Relaxed structures: R-3m Cs2O(0001) on R3m KBrO3(11-20)

9 cells of Cs2O(0001) on 5 of KBrO3(11-20), with [10-10] along [2-201]; the film is strained by +1.7% and −0.6% in the plane and −0.6% along its normal. The learned potential PET-MAD placed the film on the substrate, for up to three pairs of terminations. DFT then relaxed up to 6 Å on each side of the interface, with the rest of the substrate held and the rest of the film rigid, and the same atoms of each slab alone.

The interface (35 Br, 54 Cs, 35 K and 132 O atoms), relaxed in r2SCAN+rVV10:
256
Lattice="-3.7367 6.2914 0 -14.145 -12.5828 0 0 0 51.84" pbc="T T F"
O -15.739 -7.718 6.81
O -11.415 -7.718 6.81
O -10.828 -1.426 6.81
O -6.504 -1.426 6.81
O -2.18 -1.426 6.81
Br -15.924 -9.115 7.689
Br -11.6 -9.115 7.689
Br -11.013 -2.824 7.689
Br -6.689 -2.824 7.689
Br -6.102 3.468 7.689
O -14.407 -9.785 7.81
O -13.82 -3.494 7.81
O -9.496 -3.494 7.81
O -5.172 -3.494 7.81
O -4.585 2.798 7.81
K -13.632 -6.3 7.99
K -9.308 -6.3 7.99
K -8.721 -0.009 7.99
K -4.397 -0.009 7.99
K -0.074 -0.009 7.99
O -16.239 -8.538 9.22
O -11.915 -8.538 9.22
O -11.329 -2.246 9.22
O -7.005 -2.246 9.22
O -2.681 -2.247 9.22
O -15.888 -5.28 9.525
O -11.565 -5.28 9.525
O -7.241 -5.28 9.525
O -6.654 1.011 9.525
O -2.33 1.011 9.525
K -13.966 -9.574 10.792
O -14.128 -6.703 10.835
O -9.804 -6.703 10.835
Br -15.749 -6.311 10.83
Br -11.425 -6.311 10.83
Br -7.101 -6.311 10.83
K -13.379 -3.282 10.792
K -9.055 -3.282 10.792
K -4.731 -3.283 10.792
O -9.217 -0.412 10.835
O -4.893 -0.412 10.835
O -0.57 -0.412 10.835
Br -6.514 -0.02 10.83
Br -2.191 -0.02 10.83
K -4.144 3.009 10.792
O -15.918 -5.311 12.153
O -11.595 -5.311 12.153
O -7.271 -5.311 12.153
O -6.684 0.98 12.153
O -2.36 0.98 12.153
O -16.212 -8.457 12.473
O -11.888 -8.457 12.473
O -11.301 -2.165 12.473
O -6.978 -2.165 12.473
O -2.654 -2.165 12.473
O -14.415 -9.859 13.789
Br -11.722 -9.478 13.789
K -13.671 -6.435 13.789
K -9.347 -6.436 13.789
O -13.829 -3.568 13.789
O -9.505 -3.568 13.789
O -5.181 -3.568 13.789
Br -11.135 -3.187 13.789
Br -6.811 -3.187 13.789
K -8.76 -0.144 13.789
K -4.436 -0.144 13.789
O -4.594 2.724 13.789
Br -6.224 3.104 13.789
Br -1.901 3.104 13.789
K -3.849 6.147 13.789
O -16.212 -8.457 15.105
O -11.888 -8.457 15.105
O -11.301 -2.165 15.105
O -6.978 -2.165 15.105
O -2.654 -2.165 15.105
O -15.918 -5.311 15.425
O -11.595 -5.311 15.425
O -7.271 -5.311 15.425
O -6.684 0.98 15.425
O -2.36 0.98 15.425
K -13.964 -9.581 16.741
O -14.122 -6.713 16.741
O -9.798 -6.713 16.741
Br -15.752 -6.333 16.741
Br -11.428 -6.333 16.741
K -13.377 -3.29 16.741
K -9.053 -3.29 16.741
K -4.73 -3.29 16.741
O -9.211 -0.422 16.741
O -4.888 -0.422 16.741
O -0.564 -0.422 16.741
Br -10.841 -0.041 16.741
Br -6.518 -0.041 16.741
Br -2.194 -0.041 16.741
K -4.143 3.002 16.741
O -15.918 -5.311 18.056
O -11.595 -5.311 18.056
O -7.271 -5.311 18.056
O -6.684 0.98 18.056
O -2.36 0.98 18.056
O -16.212 -8.457 18.377
O -11.888 -8.457 18.377
O -11.301 -2.165 18.377
O -6.978 -2.165 18.377
O -2.654 -2.165 18.377
O -14.415 -9.859 19.692
Br -11.722 -9.478 19.692
K -13.671 -6.435 19.692
K -9.347 -6.436 19.692
O -13.829 -3.568 19.692
O -9.505 -3.568 19.692
O -5.181 -3.568 19.692
Br -11.135 -3.187 19.692
Br -6.811 -3.187 19.692
K -8.76 -0.144 19.692
K -4.436 -0.144 19.692
O -4.594 2.724 19.692
Br -6.224 3.104 19.692
Br -1.901 3.104 19.692
K -3.849 6.147 19.692
O -16.212 -8.457 21.008
O -11.888 -8.457 21.008
O -11.301 -2.165 21.008
O -6.978 -2.165 21.008
O -2.654 -2.165 21.008
O -15.918 -5.311 21.328
O -11.595 -5.311 21.328
O -7.271 -5.311 21.328
O -6.684 0.98 21.328
O -2.36 0.98 21.328
K -13.855 -9.606 22.513
K -4.638 -3.287 22.518
K -4.245 2.917 22.542
O -9.793 -6.634 22.648
K -9.228 -3.39 22.589
K -13.383 -3.322 22.592
O -14.136 -6.672 22.662
Br -15.778 -6.314 22.667
Br -11.444 -6.323 22.652
Br -7.133 -6.287 22.672
O -9.232 -0.381 22.719
O -4.886 -0.332 22.666
O -0.56 -0.316 22.713
Br -6.538 -0.025 22.666
Br -2.211 0.013 22.677
O -7.29 -5.208 23.948
O -2.4 1.093 23.95
O -15.933 -5.3 23.989
O -11.618 -5.309 23.974
O -6.726 0.982 23.992
O -6.179 4.029 24.201
O -11.541 -8.575 24.315
O -11.471 -2.25 24.261
O -14.501 -9.101 25.026
O -5.276 -2.634 25.006
K -13.726 -6.382 25.488
K -9.387 -6.361 25.456
O -9.523 -3.483 25.521
K -4.476 0.027 25.536
K -8.959 0.203 25.597
K -0.336 0.231 25.619
Br -16.026 -9.177 25.708
Br -11.072 -2.913 25.738
Br -6.757 -2.836 25.754
Br -6.204 3.417 25.752
Br -11.639 -9.211 25.854
O -4.704 2.731 25.944
O -13.903 -3.647 26.121
O -16.177 -7.679 26.422
O -6.963 -1.392 26.559
O -10.924 -1.561 26.695
O -2.45 -1.501 26.692
O -11.63 -7.835 26.797
O -6.479 -3.997 26.903
O -1.716 2.288 26.915
Cs -9.103 -3.931 29.384
Cs -12.864 -1.927 29.434
Cs -9.25 0.19 29.447
Cs -12.675 -10.243 29.529
Cs -12.749 -6.097 29.474
Cs -5.56 -1.933 29.524
Cs -5.655 2.328 29.536
Cs -16.287 -8.239 29.615
Cs -2.031 0.208 29.556
O -7.899 -6.095 30.943
O -15.1 -6.038 31.049
O -11.563 -4.006 30.956
O -8.008 -1.94 31.04
O -11.525 -8.186 31.079
O -4.406 0.235 31.067
O -8.081 2.247 31.08
O -14.974 -10.297 31.185
O -4.569 4.352 31.162
Cs -10.287 -6.059 32.432
Cs -10.426 -1.915 32.441
Cs -13.939 -3.977 32.501
Cs -6.771 -4.044 32.49
Cs -6.844 0.165 32.499
Cs -13.86 -8.147 32.572
Cs -17.487 -6.106 32.562
Cs -3.225 -1.916 32.554
Cs -3.278 2.266 32.595
Cs -15.012 -10.326 35.91
Cs -11.453 -8.229 35.91
Cs -15.101 -6.132 35.91
Cs -7.895 -6.132 35.91
Cs -11.542 -4.034 35.91
Cs -7.984 -1.937 35.91
Cs -4.425 0.16 35.91
Cs -8.073 2.257 35.91
Cs -4.514 4.354 35.91
O -13.855 -8.229 37.418
O -17.503 -6.132 37.418
O -10.297 -6.132 37.418
O -13.944 -4.034 37.418
O -6.738 -4.035 37.418
O -10.386 -1.937 37.418
O -3.18 -1.937 37.418
O -6.827 0.16 37.418
O -3.269 2.257 37.418
Cs -12.61 -10.326 38.926
Cs -16.257 -8.229 38.926
Cs -12.699 -6.132 38.926
Cs -9.14 -4.035 38.926
Cs -12.788 -1.937 38.926
Cs -5.582 -1.937 38.926
Cs -9.229 0.16 38.926
Cs -2.023 0.16 38.926
Cs -5.671 2.257 38.926
Cs -13.832 -8.252 42.202
Cs -17.479 -6.155 42.202
Cs -10.273 -6.155 42.202
Cs -13.921 -4.058 42.202
Cs -6.715 -4.058 42.202
Cs -10.362 -1.961 42.202
Cs -3.156 -1.961 42.202
Cs -6.804 0.136 42.202
Cs -3.245 2.233 42.202
O -12.584 -10.326 43.659
O -16.232 -8.229 43.659
O -12.673 -6.131 43.659
O -9.114 -4.034 43.659
O -12.762 -1.937 43.659
O -5.556 -1.937 43.659
O -9.204 0.16 43.659
O -1.997 0.16 43.659
O -5.645 2.257 43.659
Cs -14.983 -10.344 45.2
Cs -11.424 -8.247 45.2
Cs -15.072 -6.15 45.2
Cs -7.866 -6.15 45.2
Cs -11.513 -4.052 45.2
Cs -7.955 -1.955 45.2
Cs -4.396 0.142 45.2
Cs -8.044 2.239 45.2
Cs -4.485 4.336 45.2

The strained slab of R-3m Cs2O(0001) alone (54 Cs and 27 O atoms), relaxed in r2SCAN+rVV10:
81
Lattice="-3.7367 6.2914 0 -14.145 -12.5828 0 0 0 28.8" pbc="T T F"
Cs -12.604 -10.315 6.597
Cs -16.247 -8.242 6.602
Cs -12.674 -6.135 6.583
Cs -9.122 -4.028 6.585
Cs -12.777 -1.942 6.587
Cs -5.566 -1.936 6.598
Cs -9.204 0.16 6.587
Cs -2 0.162 6.615
Cs -5.649 2.263 6.605
O -14.993 -10.324 8.126
O -11.434 -8.229 8.108
O -15.084 -6.129 8.066
O -7.874 -6.131 8.074
O -11.526 -4.035 8.088
O -7.967 -1.939 8.103
O -4.408 0.161 8.104
O -8.055 2.258 8.097
O -4.496 4.357 8.121
Cs -13.84 -8.21 9.592
Cs -17.47 -6.128 9.598
Cs -10.271 -6.124 9.583
Cs -13.928 -4.042 9.583
Cs -6.721 -4.04 9.586
Cs -10.377 -1.933 9.582
Cs -3.169 -1.935 9.6
Cs -6.814 0.16 9.594
Cs -3.256 2.255 9.61
Cs -14.984 -10.353 12.9
Cs -11.425 -8.256 12.9
Cs -15.073 -6.159 12.9
Cs -7.867 -6.159 12.9
Cs -11.514 -4.062 12.9
Cs -7.956 -1.965 12.9
Cs -4.397 0.132 12.9
Cs -8.045 2.23 12.9
Cs -4.486 4.327 12.9
O -13.827 -8.256 14.408
O -17.475 -6.159 14.408
O -10.269 -6.159 14.408
O -13.916 -4.062 14.408
O -6.71 -4.062 14.408
O -10.358 -1.965 14.408
O -3.152 -1.965 14.408
O -6.799 0.132 14.408
O -3.241 2.23 14.408
Cs -12.582 -10.353 15.916
Cs -16.229 -8.256 15.916
Cs -12.671 -6.159 15.916
Cs -9.112 -4.062 15.916
Cs -12.76 -1.965 15.916
Cs -5.554 -1.965 15.916
Cs -9.201 0.132 15.916
Cs -1.995 0.132 15.916
Cs -5.643 2.23 15.916
Cs -13.804 -8.28 19.192
Cs -17.451 -6.183 19.192
Cs -10.245 -6.183 19.192
Cs -13.893 -4.086 19.192
Cs -6.687 -4.086 19.192
Cs -10.334 -1.988 19.192
Cs -3.128 -1.988 19.192
Cs -6.776 0.109 19.192
Cs -3.217 2.206 19.192
O -12.556 -10.353 20.649
O -16.204 -8.256 20.649
O -12.645 -6.159 20.649
O -9.087 -4.062 20.649
O -12.734 -1.965 20.649
O -5.528 -1.965 20.649
O -9.176 0.133 20.649
O -1.97 0.133 20.649
O -5.617 2.23 20.649
Cs -14.955 -10.371 22.19
Cs -11.396 -8.274 22.19
Cs -15.044 -6.177 22.19
Cs -7.838 -6.177 22.19
Cs -11.486 -4.08 22.19
Cs -7.927 -1.983 22.19
Cs -4.368 0.115 22.19
Cs -8.016 2.212 22.19
Cs -4.457 4.309 22.19
